Relaxed crystal structures

TiFeAs (F-43m), relaxed in r2SCAN:
{"group": "F-43m", "cell": {"a": 5.681}, "sites": [["Ti", "4a", 0, 0, 0], ["Fe", "4c", 0.25, 0.25, 0.25], ["As", "4b", 0.5, 0.5, 0.5]]}

CrFeAs (P-62m), relaxed in r2SCAN:
{"group": "P-62m", "cell": {"a": 6.218, "c": 3.903}, "sites": [["Cr", "3g", 0.5845, 0, 0.5], ["Fe", "3f", 0.24, 0, 0], ["As", "2c", "1/3", "2/3", 0], ["As", "1b", 0, 0, 0.5]]}

CrFeAs (F-43m), relaxed in r2SCAN:
{"group": "F-43m", "cell": {"a": 5.667}, "sites": [["Cr", "4a", 0, 0, 0], ["Fe", "4c", 0.25, 0.25, 0.25], ["As", "4b", 0.5, 0.5, 0.5]]}
